Relaxed structures from a DFT study of these cases:
- methoxo(methyl)bis(methylcyclopentadienyl)hafnium adsorbed on a full inhibitor layer of butanal (bound by butanal → C4H7O* + ½ H2; 3.8 per nm²) on bare Ru(0001)
- the reaction [C4H7O]* + Hf(MeCp)2Me(OMe) → Me* + [C4H7O]Hf(MeCp)2(OMe)* (Hf(MeCp)2Me(OMe) = methoxo(methyl)bis(methylcyclopentadienyl)hafnium) at a full inhibitor layer of butanal (bound by butanal → C4H7O* + ½ H2; 3.8 per nm²) on bare Ru(0001)
- the reaction Hf(MeCp)2Me(OMe) → Hf(MeCp)2(OMe)* + Me* (Hf(MeCp)2Me(OMe) = methoxo(methyl)bis(methylcyclopentadienyl)hafnium) at a full inhibitor layer of butanal (bound by butanal → C4H7O* + ½ H2; 3.8 per nm²) on bare Ru(0001)
- the reaction Hf(MeCp)2Me(OMe) → C14H19HfO* + H* (by C-H scission; Hf(MeCp)2Me(OMe) = methoxo(methyl)bis(methylcyclopentadienyl)hafnium) at a full inhibitor layer of butanal (bound by butanal → C4H7O* + ½ H2; 3.8 per nm²) on bare Ru(0001)
- methoxo(methyl)bis(methylcyclopentadienyl)hafnium adsorbed on a full inhibitor layer of butanal (bound by butanal → C4H7O* + ½ H2; 3.8 per nm²), less one molecule per cell, on bare Ru(0001)
- the reaction [C4H7O]* + Hf(MeCp)2Me(OMe) → Me* + [C4H7O]Hf(MeCp)2(OMe)* (Hf(MeCp)2Me(OMe) = methoxo(methyl)bis(methylcyclopentadienyl)hafnium) at a full inhibitor layer of butanal (bound by butanal → C4H7O* + ½ H2; 3.8 per nm²), less one molecule per cell, on bare Ru(0001)
- the reaction Hf(MeCp)2Me(OMe) → C14H19HfO* + H* (by C-H scission; Hf(MeCp)2Me(OMe) = methoxo(methyl)bis(methylcyclopentadienyl)hafnium) at a full inhibitor layer of butanal (bound by butanal → C4H7O* + ½ H2; 3.8 per nm²), less one molecule per cell, on bare Ru(0001)

They can include metastable forms and reference structures, such as a clean host or a free molecule. Learned potentials proposed many of the starting structures, and made any amorphous part.

A slab (C38H62HfO7Ru100), relaxed in r2SCAN+rVV10 with the first 50 atoms held:
208
Lattice="13.485 0 0 -6.7425 11.6784 0 0 0 30" pbc="T T F"
Ru 0 1.557 6
Ru 2.697 1.557 6
Ru 5.394 1.557 6
Ru 8.091 1.557 6
Ru 10.788 1.557 6
Ru -1.349 3.893 6
Ru 1.348 3.893 6
Ru 4.045 3.893 6
Ru 6.742 3.893 6
Ru 9.439 3.893 6
Ru -2.697 6.229 6
Ru 0 6.229 6
Ru 2.697 6.229 6
Ru 5.394 6.229 6
Ru 8.091 6.229 6
Ru -4.046 8.564 6
Ru -1.349 8.564 6
Ru 1.348 8.564 6
Ru 4.045 8.564 6
Ru 6.742 8.564 6
Ru -5.394 10.9 6
Ru -2.697 10.9 6
Ru 0 10.9 6
Ru 2.697 10.9 6
Ru 5.394 10.9 6
Ru 1.348 0.779 8.126
Ru 4.045 0.779 8.126
Ru 6.742 0.779 8.126
Ru 9.439 0.779 8.126
Ru 12.136 0.779 8.126
Ru 0 3.114 8.126
Ru 2.697 3.114 8.126
Ru 5.394 3.114 8.126
Ru 8.091 3.114 8.126
Ru 10.788 3.114 8.126
Ru -1.349 5.45 8.126
Ru 1.348 5.45 8.126
Ru 4.045 5.45 8.126
Ru 6.742 5.45 8.126
Ru 9.439 5.45 8.126
Ru -2.697 7.786 8.126
Ru 0 7.786 8.126
Ru 2.697 7.786 8.126
Ru 5.394 7.786 8.126
Ru 8.091 7.786 8.126
Ru -4.046 10.121 8.126
Ru -1.349 10.121 8.126
Ru 1.348 10.121 8.126
Ru 4.045 10.121 8.126
Ru 6.742 10.121 8.126
Ru 8.085 1.559 10.241
Ru 10.787 1.562 10.218
Ru 4.044 3.884 10.231
Ru 9.437 3.887 10.249
Ru -0.008 6.223 10.248
Ru 8.087 6.235 10.234
Ru 6.752 8.55 10.242
Ru -1.346 8.562 10.239
Ru 4.039 8.559 10.236
Ru -5.383 10.897 10.245
Ru -0.02 10.909 10.246
Ru 2.7 10.888 10.221
Ru 5.371 10.9 10.234
Ru 2.699 1.546 10.262
Ru -0.007 1.566 10.261
Ru 5.393 1.552 10.253
Ru -1.35 3.868 10.265
Ru 1.338 3.877 10.256
Ru 6.735 3.901 10.283
Ru -2.697 6.234 10.272
Ru 2.689 6.244 10.253
Ru 5.4 6.22 10.257
Ru 1.353 8.548 10.262
Ru -4.043 8.557 10.272
Ru -2.693 10.9 10.253
Ru 9.373 0.735 12.345
Ru 1.303 0.763 12.295
Ru 6.766 0.776 12.294
Ru 12.16 0.753 12.286
Ru 2.75 3.111 12.284
Ru 5.326 3.123 12.302
Ru 8.139 3.119 12.281
Ru 10.713 3.11 12.322
Ru -1.378 5.394 12.289
Ru 1.354 5.442 12.28
Ru 4.049 5.451 12.259
Ru 9.438 5.46 12.286
Ru 0.014 7.754 12.309
Ru 5.395 7.784 12.286
Ru 8.085 7.792 12.332
Ru -4.05 10.124 12.285
Ru -1.323 10.114 12.3
Ru 1.347 10.117 12.25
Ru 4.043 10.12 12.282
Ru 6.752 10.161 12.265
Ru -0.032 3.104 12.437
Ru 6.719 5.435 12.398
Ru -2.664 7.752 12.38
Ru 2.712 7.75 12.422
Ru 3.981 0.741 12.451
C 6.52 11.6 14.025
O 9.348 2.888 14.105
O 4.077 3.105 14.073
C 4.062 8.557 14.148
H 7.299 1.259 14.236
O 1.391 5.089 14.241
H 5.103 8.06 14.204
C -1.327 8.481 14.199
C 8.27 0.688 14.263
C 9.409 1.553 14.347
H -1.066 4.867 14.326
H 8.851 5.62 14.349
C 7.884 6.195 14.268
H -0.342 7.9 14.296
O -1.231 9.79 14.306
O 4.086 9.871 14.297
H 12.275 0.302 14.379
C 4.315 1.804 14.39
C -0.643 3.839 14.398
C 0.783 3.916 14.376
O 7.97 7.512 14.36
H 6.52 10.533 14.357
H 0.556 0.446 14.584
C 3.267 0.885 14.602
H 2.281 1.351 14.595
C 6.696 5.481 14.603
C 2.999 7.727 14.629
C -2.502 7.756 14.572
H 1.074 10.271 14.625
H -4.58 10.013 14.668
H -3.335 8.399 14.823
H 5.275 1.627 14.878
H 1.357 3.152 14.914
H 3.436 5.592 14.927
H 5.903 6.161 14.902
H 10.241 1.228 14.975
H 2.167 8.308 15.031
H 7.476 3.533 15.081
H -2.882 5.685 15.18
C 1.481 11.148 15.157
H 11.095 3.138 15.412
H 5.766 3.77 15.445
H 2.501 10.884 15.438
H -1.037 2.016 15.48
C -1.307 3.074 15.523
C 6.747 4.246 15.468
C 3.368 6.526 15.492
C -2.37 6.588 15.527
H -2.338 10.978 15.466
H -1.311 6.327 15.616
C -3.289 11.479 15.634
C -4.391 10.44 15.668
H 4.358 6.708 15.926
H 6.672 8.782 16.042
H -5.344 10.859 16.007
H -0.421 11.597 16.093
H 1.368 6.236 16.271
H -4.143 9.607 16.329
C 0.61 11.396 16.384
H 4.086 9.426 16.502
H 3.518 0.288 16.619
C 2.386 6.349 16.645
H -3.987 7.203 16.82
C -0.895 3.639 16.886
C 7.111 4.61 16.91
H -1.086 4.71 16.946
C -2.921 6.973 16.9
H 7.721 0.576 16.951
H 8.118 5.034 16.961
C 6.179 8.832 17.005
H 0.6 10.521 17.041
H 0.172 3.491 17.071
H 2.632 5.463 17.236
C 4.802 9.113 17.247
H 6.418 5.353 17.319
H 2.419 7.218 17.309
H -2.41 7.858 17.291
H 9.959 1.718 17.394
H 1.535 1.351 17.504
H 7.081 3.728 17.556
H -2.803 6.16 17.622
H -1.456 3.154 17.685
O 11.253 0.317 18.141
C 10.24 1.249 18.343
C 6.771 8.528 18.254
Hf 6.086 10.918 18.342
C 1.229 0.838 18.405
H 7.807 8.268 18.417
H -4.248 10.679 18.395
C 4.544 8.997 18.626
H 2.555 9.775 18.644
H 9.351 0.762 18.759
C -4.993 11.286 18.886
H 10.558 2.039 19.035
C 0.276 1.295 19.349
H -0.315 2.194 19.264
C 5.778 8.671 19.261
C 3.227 9.216 19.295
H 2.749 8.261 19.528
C -5.641 10.984 20.102
H 3.334 9.768 20.232
H 5.909 8.489 20.319
C 0.165 0.336 20.39
H -5.475 10.104 20.705
H 11.841 0.935 21.383
C 12.789 0.444 21.608
H 5.829 11.141 22.03
H -0.197 1.034 22.382

A slab (C38H62HfO7Ru100), relaxed in r2SCAN+rVV10 with the first 50 atoms held:
208
Lattice="13.485 0 0 -6.7425 11.6784 0 0 0 30" pbc="T T F"
Ru 0 1.557 6
Ru 2.697 1.557 6
Ru 5.394 1.557 6
Ru 8.091 1.557 6
Ru 10.788 1.557 6
Ru -1.349 3.893 6
Ru 1.348 3.893 6
Ru 4.045 3.893 6
Ru 6.742 3.893 6
Ru 9.439 3.893 6
Ru -2.697 6.229 6
Ru 0 6.229 6
Ru 2.697 6.229 6
Ru 5.394 6.229 6
Ru 8.091 6.229 6
Ru -4.046 8.564 6
Ru -1.349 8.564 6
Ru 1.348 8.564 6
Ru 4.045 8.564 6
Ru 6.742 8.564 6
Ru -5.394 10.9 6
Ru -2.697 10.9 6
Ru 0 10.9 6
Ru 2.697 10.9 6
Ru 5.394 10.9 6
Ru 1.348 0.779 8.126
Ru 4.045 0.779 8.126
Ru 6.742 0.779 8.126
Ru 9.439 0.779 8.126
Ru 12.136 0.779 8.126
Ru 0 3.114 8.126
Ru 2.697 3.114 8.126
Ru 5.394 3.114 8.126
Ru 8.091 3.114 8.126
Ru 10.788 3.114 8.126
Ru -1.349 5.45 8.126
Ru 1.348 5.45 8.126
Ru 4.045 5.45 8.126
Ru 6.742 5.45 8.126
Ru 9.439 5.45 8.126
Ru -2.697 7.786 8.126
Ru 0 7.786 8.126
Ru 2.697 7.786 8.126
Ru 5.394 7.786 8.126
Ru 8.091 7.786 8.126
Ru -4.046 10.121 8.126
Ru -1.349 10.121 8.126
Ru 1.348 10.121 8.126
Ru 4.045 10.121 8.126
Ru 6.742 10.121 8.126
Ru 8.085 1.561 10.244
Ru 10.791 1.562 10.221
Ru 4.04 3.88 10.238
Ru -0.004 6.224 10.225
Ru 2.69 6.239 10.248
Ru 8.085 6.232 10.235
Ru 6.751 8.543 10.23
Ru -1.354 8.567 10.235
Ru 1.352 8.558 10.249
Ru 4.041 8.566 10.227
Ru -5.384 10.893 10.247
Ru -0.023 10.914 10.249
Ru 2.703 10.892 10.229
Ru 5.367 10.9 10.236
Ru -0.006 1.562 10.265
Ru 2.69 1.551 10.265
Ru 5.393 1.553 10.255
Ru -1.347 3.872 10.281
Ru 1.343 3.871 10.26
Ru 6.733 3.898 10.288
Ru 9.438 3.886 10.254
Ru -2.698 6.228 10.278
Ru 5.398 6.216 10.254
Ru -4.043 8.559 10.269
Ru -2.698 10.904 10.256
Ru 1.303 0.745 12.301
Ru 12.15 0.729 12.288
Ru 6.763 0.781 12.295
Ru 2.751 3.122 12.301
Ru 5.323 3.123 12.306
Ru 8.141 3.121 12.288
Ru 10.719 3.112 12.316
Ru -1.3 5.441 12.293
Ru 4.025 5.445 12.259
Ru 1.289 5.455 12.267
Ru 9.432 5.459 12.287
Ru 0.004 7.784 12.274
Ru 5.389 7.779 12.276
Ru 8.081 7.794 12.325
Ru -4.051 10.122 12.288
Ru -1.336 10.12 12.308
Ru 1.343 10.121 12.251
Ru 4.032 10.097 12.302
Ru 6.747 10.144 12.252
Ru 9.377 0.741 12.354
Ru 6.719 5.438 12.405
Ru -2.665 7.748 12.382
Ru 2.695 7.753 12.375
Ru 3.971 0.752 12.457
Ru -0.072 3.069 12.471
C 6.539 11.487 13.992
O 9.394 2.91 14.119
O 4.086 3.128 14.086
O 0.199 5.418 14.067
H 5.061 7.898 14.193
C -1.353 8.435 14.218
C 4.021 8.403 14.151
H 12.311 0.229 14.343
C 8.299 0.72 14.28
H 7.334 1.295 14.253
H 8.865 5.618 14.32
C 7.895 6.193 14.254
H -0.357 7.884 14.291
O -1.285 9.749 14.314
O 4.041 9.714 14.324
C 9.444 1.578 14.363
C 4.321 1.824 14.39
C 0.368 4.11 14.386
H 3.993 5.676 14.433
O 7.98 7.51 14.351
H 6.519 10.431 14.355
H 0.597 0.326 14.523
C 3.267 0.914 14.605
H 2.285 1.397 14.61
H -1.699 3.728 14.636
C 6.716 5.481 14.621
C 2.936 7.561 14.555
C -2.502 7.676 14.588
H -4.534 10.032 14.649
H 1.01 10.325 14.618
C -0.716 3.257 14.663
H 1.339 3.865 14.828
H 5.282 1.639 14.875
H 2.3 5.57 14.902
H -3.356 8.288 14.85
H 10.284 1.251 14.98
H 7.461 3.502 15.013
C 3.199 6.162 15.043
H 5.946 6.169 14.962
H 2.13 8.085 15.07
H -2.949 5.617 15.166
C 1.489 11.166 15.151
H 2.504 10.833 15.373
H 5.79 3.781 15.491
C 6.784 4.229 15.461
H -1.314 6.128 15.482
C -2.349 6.47 15.494
H -2.308 11.041 15.483
C -3.276 11.513 15.638
C -4.345 10.441 15.658
H 12.236 1.508 15.846
H 0.46 1.894 15.852
C -0.541 2.339 15.85
H -5.305 10.825 16.021
H 6.98 8.709 16.123
H -0.35 11.677 16.18
H -4.065 9.599 16.292
C 0.686 11.429 16.421
C 3.632 6.061 16.507
H 4.456 9.584 16.453
H 3.5 0.324 16.624
H 4.57 6.586 16.693
H 3.76 5.013 16.79
C 7.26 4.541 16.883
H 8.281 4.934 16.87
C -2.764 6.851 16.918
H -3.816 7.151 16.938
H 7.853 0.587 16.983
C 6.413 8.698 17.045
C -0.731 3.151 17.135
H -1.711 3.637 17.138
H 0.668 10.547 17.067
H 0.023 3.939 17.209
H 2.869 6.502 17.155
C 5.061 9.112 17.216
H 3.458 11.566 17.221
H -2.166 7.69 17.286
H 6.621 5.288 17.362
H 7.253 3.64 17.503
H 10.565 1.576 17.632
H -2.635 6.012 17.608
C 10.552 0.551 18.018
H -0.664 2.51 18.018
H 1.793 1.135 18.189
C 6.841 8.14 18.275
H 2.656 9.579 18.412
H -3.828 10.369 18.355
O 11.826 0.185 18.46
H 7.813 7.715 18.471
C 4.654 8.82 18.534
Hf 6.459 10.529 18.679
H 9.834 0.509 18.845
C 1.615 0.405 18.966
C 3.297 9.049 19.115
C -4.541 10.788 19.05
C 5.772 8.251 19.209
H 2.821 8.093 19.347
H -4.009 8.268 19.993
H 3.336 9.627 20.042
C 0.77 0.566 20.083
H 5.773 7.89 20.228
C -5.019 10.147 20.212
H 0.146 1.421 20.286
C -4.561 8.831 20.746
C -5.958 11.029 20.826
H 8.094 8.214 21.096
H -3.891 8.984 21.597
H 7.011 10.846 21.758

A slab (C24H42O6Ru100), relaxed in r2SCAN+rVV10 with the first 50 atoms held:
172
Lattice="13.485 0 0 -6.7425 11.6784 0 0 0 25" pbc="T T F"
Ru 0 1.557 6
Ru 2.697 1.557 6
Ru 5.394 1.557 6
Ru 8.091 1.557 6
Ru 10.788 1.557 6
Ru -1.349 3.893 6
Ru 1.348 3.893 6
Ru 4.045 3.893 6
Ru 6.742 3.893 6
Ru 9.439 3.893 6
Ru -2.697 6.229 6
Ru 0 6.229 6
Ru 2.697 6.229 6
Ru 5.394 6.229 6
Ru 8.091 6.229 6
Ru -4.046 8.564 6
Ru -1.349 8.564 6
Ru 1.348 8.564 6
Ru 4.045 8.564 6
Ru 6.742 8.564 6
Ru -5.394 10.9 6
Ru -2.697 10.9 6
Ru 0 10.9 6
Ru 2.697 10.9 6
Ru 5.394 10.9 6
Ru 1.348 0.779 8.126
Ru 4.045 0.779 8.126
Ru 6.742 0.779 8.126
Ru 9.439 0.779 8.126
Ru 12.136 0.779 8.126
Ru 0 3.114 8.126
Ru 2.697 3.114 8.126
Ru 5.394 3.114 8.126
Ru 8.091 3.114 8.126
Ru 10.788 3.114 8.126
Ru -1.349 5.45 8.126
Ru 1.348 5.45 8.126
Ru 4.045 5.45 8.126
Ru 6.742 5.45 8.126
Ru 9.439 5.45 8.126
Ru -2.697 7.786 8.126
Ru 0 7.786 8.126
Ru 2.697 7.786 8.126
Ru 5.394 7.786 8.126
Ru 8.091 7.786 8.126
Ru -4.046 10.121 8.126
Ru -1.349 10.121 8.126
Ru 1.348 10.121 8.126
Ru 4.045 10.121 8.126
Ru 6.742 10.121 8.126
Ru 2.689 1.555 10.241
Ru 8.083 1.56 10.242
Ru 10.804 1.552 10.226
Ru 1.341 3.883 10.247
Ru 4.042 3.884 10.241
Ru -0.004 6.224 10.24
Ru 8.08 6.23 10.233
Ru -1.353 8.562 10.24
Ru 4.038 8.569 10.235
Ru 6.749 8.559 10.239
Ru -2.696 10.89 10.239
Ru 2.704 10.886 10.234
Ru -0.004 1.548 10.265
Ru 5.392 1.552 10.252
Ru -1.353 3.879 10.272
Ru 6.728 3.894 10.29
Ru 9.434 3.883 10.251
Ru -2.7 6.227 10.283
Ru 2.686 6.241 10.256
Ru 5.396 6.218 10.254
Ru -4.046 8.552 10.265
Ru 1.35 8.555 10.26
Ru -5.396 10.901 10.257
Ru -0.023 10.912 10.251
Ru 5.372 10.905 10.256
Ru 9.391 0.739 12.344
Ru 12.152 0.743 12.291
Ru 1.346 0.76 12.309
Ru 6.763 0.787 12.298
Ru 2.749 3.134 12.275
Ru 5.314 3.112 12.321
Ru 8.139 3.113 12.285
Ru 10.72 3.114 12.315
Ru -1.301 5.436 12.304
Ru 1.285 5.447 12.292
Ru 4.027 5.448 12.267
Ru 9.424 5.453 12.285
Ru -0.002 7.785 12.292
Ru 5.393 7.785 12.279
Ru 8.075 7.778 12.327
Ru -4.073 10.111 12.274
Ru -1.344 10.121 12.306
Ru 1.338 10.121 12.263
Ru 4.062 10.114 12.325
Ru 6.738 10.145 12.261
Ru 3.968 0.739 12.398
Ru -0.07 3.052 12.403
Ru 6.706 5.424 12.396
Ru -2.674 7.756 12.379
Ru 2.695 7.759 12.375
O 9.346 2.885 14.118
O 3.941 3.006 14.082
O 0.176 5.278 14.105
C 8.267 0.685 14.247
H 7.287 1.248 14.23
C 7.87 6.117 14.249
H 5.078 7.902 14.203
C 4.058 8.442 14.176
H 1.952 1.369 14.29
H 8.835 5.533 14.318
O 7.961 7.432 14.335
H -0.4 7.995 14.318
C -1.407 8.53 14.251
O 4.119 9.744 14.345
O -1.369 9.842 14.324
C 2.912 0.806 14.379
C 9.399 1.556 14.368
C 4.047 1.676 14.355
C 0.325 3.963 14.401
H -4.843 9.761 14.425
C -0.776 3.092 14.539
H 3.926 5.698 14.489
H 1.053 10.255 14.518
H -1.752 3.582 14.577
C 6.681 5.42 14.612
C 2.939 7.628 14.55
C -2.543 7.746 14.599
H 1.287 3.693 14.845
H -3.406 8.34 14.886
H 12.315 1.003 14.958
H 10.223 1.23 15.002
H 4.906 1.411 14.976
H 7.372 3.418 14.982
H 5.92 6.119 14.951
H -2.96 5.669 15.103
H 2.261 5.672 15.05
C 3.183 6.249 15.108
H 2.144 8.179 15.052
C 1.476 11.11 15.089
H -5.962 10.854 15.225
C -4.974 10.392 15.322
C -0.668 1.869 15.416
H 5.704 3.727 15.444
C 6.709 4.155 15.433
H -1.322 6.177 15.397
H 2.492 10.814 15.35
H 0.381 1.575 15.515
C -2.359 6.511 15.456
H -2.9 10.92 15.502
C -3.87 11.42 15.458
H -0.422 11.531 16.05
H -4.993 9.705 16.171
C 0.609 11.305 16.329
H 2.741 0.27 16.413
C 3.691 6.273 16.549
H 4.605 6.866 16.641
H 11.181 2.444 16.728
C 12.228 2.138 16.801
H 7.74 0.449 16.935
C 7.181 4.439 16.861
H 8.214 4.797 16.86
H 3.899 5.262 16.907
C -2.736 6.82 16.905
H 0.594 10.402 16.942
H -3.786 7.116 16.976
H 2.94 6.72 17.205
H -0.714 2.946 17.297
H 6.565 5.203 17.342
H -2.13 7.64 17.301
H 12.281 1.25 17.432
H 7.136 3.535 17.474
H -2.584 5.946 17.543

A slab (C38H62HfO7Ru100, net moment 0.8 μB), relaxed in r2SCAN+rVV10 with the first 50 atoms held:
208
Lattice="13.485 0 0 -6.7425 11.6784 0 0 0 30" pbc="T T F"
Ru 0 1.557 6
Ru 2.697 1.557 6
Ru 5.394 1.557 6
Ru 8.091 1.557 6
Ru 10.788 1.557 6
Ru -1.349 3.893 6
Ru 1.348 3.893 6
Ru 4.045 3.893 6
Ru 6.742 3.893 6
Ru 9.439 3.893 6
Ru -2.697 6.229 6
Ru 0 6.229 6
Ru 2.697 6.229 6
Ru 5.394 6.229 6
Ru 8.091 6.229 6
Ru -4.046 8.564 6
Ru -1.349 8.564 6
Ru 1.348 8.564 6
Ru 4.045 8.564 6
Ru 6.742 8.564 6
Ru -5.394 10.9 6
Ru -2.697 10.9 6
Ru 0 10.9 6
Ru 2.697 10.9 6
Ru 5.394 10.9 6
Ru 1.348 0.779 8.126
Ru 4.045 0.779 8.126
Ru 6.742 0.779 8.126
Ru 9.439 0.779 8.126
Ru 12.136 0.779 8.126
Ru 0 3.114 8.126
Ru 2.697 3.114 8.126
Ru 5.394 3.114 8.126
Ru 8.091 3.114 8.126
Ru 10.788 3.114 8.126
Ru -1.349 5.45 8.126
Ru 1.348 5.45 8.126
Ru 4.045 5.45 8.126
Ru 6.742 5.45 8.126
Ru 9.439 5.45 8.126
Ru -2.697 7.786 8.126
Ru 0 7.786 8.126
Ru 2.697 7.786 8.126
Ru 5.394 7.786 8.126
Ru 8.091 7.786 8.126
Ru -4.046 10.121 8.126
Ru -1.349 10.121 8.126
Ru 1.348 10.121 8.126
Ru 4.045 10.121 8.126
Ru 6.742 10.121 8.126
Ru 8.085 1.561 10.244
Ru 10.791 1.562 10.222
Ru 4.041 3.881 10.238
Ru -0.004 6.224 10.226
Ru 2.69 6.239 10.248
Ru 8.085 6.231 10.235
Ru 6.751 8.544 10.229
Ru -1.354 8.568 10.236
Ru 1.352 8.558 10.249
Ru 4.041 8.566 10.227
Ru -5.384 10.894 10.247
Ru -0.022 10.914 10.249
Ru 2.704 10.893 10.229
Ru 5.368 10.899 10.236
Ru -0.005 1.562 10.265
Ru 2.691 1.551 10.265
Ru 5.393 1.553 10.255
Ru -1.347 3.872 10.281
Ru 1.343 3.871 10.26
Ru 6.733 3.899 10.287
Ru 9.438 3.886 10.254
Ru -2.697 6.228 10.277
Ru 5.398 6.216 10.254
Ru -4.043 8.559 10.269
Ru -2.697 10.905 10.257
Ru 1.302 0.745 12.303
Ru 12.151 0.73 12.289
Ru 6.764 0.782 12.296
Ru 2.75 3.122 12.3
Ru 5.323 3.123 12.306
Ru 8.141 3.121 12.288
Ru 10.72 3.112 12.317
Ru -1.299 5.441 12.293
Ru 4.024 5.447 12.26
Ru 1.289 5.455 12.267
Ru 9.432 5.459 12.287
Ru 0.004 7.784 12.274
Ru 5.39 7.779 12.275
Ru 8.081 7.793 12.323
Ru -4.05 10.122 12.289
Ru -1.336 10.119 12.308
Ru 1.343 10.122 12.252
Ru 4.033 10.096 12.301
Ru 6.747 10.143 12.252
Ru 9.378 0.742 12.351
Ru 6.72 5.439 12.402
Ru -2.664 7.747 12.38
Ru 2.696 7.754 12.371
Ru 3.973 0.753 12.452
Ru -0.071 3.069 12.468
C 6.551 11.489 13.986
O 9.391 2.909 14.116
O 4.086 3.134 14.082
O 0.197 5.413 14.064
H 7.333 1.294 14.248
H 5.066 7.91 14.196
C -1.354 8.431 14.22
C 4.026 8.412 14.157
H 12.325 0.232 14.342
C 8.298 0.719 14.278
H 8.868 5.625 14.32
C 7.898 6.2 14.255
O 7.981 7.516 14.346
H -0.356 7.884 14.292
O -1.291 9.745 14.311
O 4.04 9.722 14.32
C 9.441 1.579 14.366
C 4.323 1.834 14.393
C 0.363 4.107 14.392
H 4.003 5.686 14.426
H 6.53 10.434 14.353
H 0.608 0.325 14.523
C 3.273 0.921 14.607
H 2.289 1.399 14.608
H -1.704 3.73 14.633
C 6.719 5.488 14.62
C 2.941 7.568 14.553
C -2.5 7.668 14.589
H -4.494 10.026 14.63
H 1.018 10.32 14.61
C -0.722 3.257 14.667
H 1.334 3.862 14.835
H -3.358 8.277 14.847
H 5.285 1.651 14.875
H 2.31 5.574 14.897
H 10.28 1.253 14.985
H 7.458 3.507 15.015
C 3.207 6.168 15.039
H 5.95 6.178 14.962
H 2.132 8.089 15.067
C 1.487 11.165 15.147
H -2.944 5.609 15.163
H 2.501 10.838 15.381
H 5.788 3.793 15.493
C 6.784 4.237 15.462
H -1.311 6.123 15.487
C -2.347 6.463 15.495
H -2.291 11.064 15.494
C -4.324 10.435 15.643
C -3.268 11.519 15.638
H 12.218 1.505 15.841
H 0.443 1.882 15.855
C -0.555 2.332 15.85
H -5.287 10.801 16.004
H 6.943 8.787 16.185
H -0.36 11.677 16.159
H -4.036 9.595 16.277
C 0.671 11.425 16.41
C 3.643 6.068 16.501
H 4.409 9.631 16.509
H 3.486 0.327 16.625
H 4.574 6.604 16.689
H 3.779 5.021 16.783
C 7.261 4.553 16.883
H 8.284 4.938 16.869
C -2.769 6.842 16.917
H -3.821 7.139 16.935
H 7.837 0.579 16.979
C -0.748 3.137 17.139
H -1.724 3.63 17.139
H 2.876 6.502 17.15
C 6.366 8.746 17.098
H 0.645 10.541 17.053
H 0.012 3.919 17.224
H -2.175 7.682 17.288
C 5.009 9.141 17.264
H 3.412 11.578 17.284
H 6.628 5.306 17.358
H 7.246 3.654 17.506
H -2.639 6.003 17.605
H 10.505 1.593 17.683
H -0.692 2.486 18.014
C 10.497 0.571 18.08
H 1.757 1.103 18.189
C 6.782 8.154 18.317
H 2.59 9.564 18.44
H -3.906 10.321 18.379
O 11.764 0.214 18.539
H 7.756 7.733 18.515
C 4.59 8.812 18.568
Hf 6.388 10.54 18.785
H 9.766 0.533 18.896
C 1.585 0.391 18.984
C 3.227 9.027 19.142
C -4.589 10.77 19.085
C 5.701 8.225 19.238
H 2.75 8.069 19.364
C 0.77 0.59 20.119
H -4.066 8.268 20.067
H 3.258 9.598 20.074
H 5.693 7.84 20.247
H 0.166 1.461 20.32
C -5.047 10.164 20.273
C -4.609 8.844 20.818
C -5.949 11.076 20.894
H 8.038 8.241 21.171
H -3.936 8.992 21.667
H 7.04 10.921 21.841
